Relaxed structures from a DFT study of these cases:
- bulk wurtzite GaN; stress-free
- bulk AlB2-type ZrB2; stress-free
- a shorted capacitor of wurtzite GaN (0001) between Zr-ended ZrB2(0001) electrodes; 8 cation planes thick, AlB2-type ZrB2 strained to fit the film, abrupt single-domain model

They can include metastable forms, forms that only their symmetry keeps from distorting, and reference structures, such as a clean host or a free molecule. Many lattices were held, and may come from another functional. Learned potentials proposed many of the starting structures, and made any amorphous part.

A periodic stack of film and electrode (6 B, 8 Ga, 8 N and 4 Zr atoms), relaxed in r2SCAN+rVV10 with its third lattice vector free:
26
Lattice="3.1813 0 0 -1.5906 2.7551 0 0.0122 -0.0004 33.5387" pbc="T T T"
Ga 3.175 0.003 0.011
N 0 0.002 1.938
Ga 1.591 0.919 2.607
N 1.595 0.914 4.54
Ga -1.586 2.75 5.204
N -1.584 2.749 7.137
Ga 1.598 0.912 7.797
N 1.601 0.904 9.729
Ga 1.601 2.74 10.387
N 1.603 2.738 12.32
Ga 1.603 0.901 12.977
N 1.61 0.901 14.911
Ga -1.57 2.737 15.596
Ga -1.575 2.742 18.065
N 1.601 0.907 19.054
Zr 0.014 1.837 20.611
B 0.012 0.001 22.297
B 1.603 0.918 22.331
Zr 0.013 1.839 24.072
B 0.009 0.003 25.837
B 1.603 0.921 25.848
Zr 0.011 1.842 27.614
B 0.008 0.006 29.36
B 1.602 0.927 29.369
Zr 0.01 1.846 31.051
N 1.597 0.921 32.794
